Relaxed crystal structures

Ta8InC4 (C2/m), relaxed in r2SCAN:
{"group": "C2/m", "cell": {"a": 15.034, "b": 3.075, "c": 10.355, "beta": 128.9}, "sites": [["Ta", "4i", 0.038, 0, 0.744], ["Ta", "4i", 0.2944, 0, 0.9232], ["Ta", "4i", 0.3302, 0, 0.6627], ["Ta", "4i", 0.3765, 0, 0.4122], ["In", "2a", 0, 0, 0], ["C", "4i", 0.1471, 0, 0.4611], ["C", "4i", 0.3316, 0, 0.1619]]}
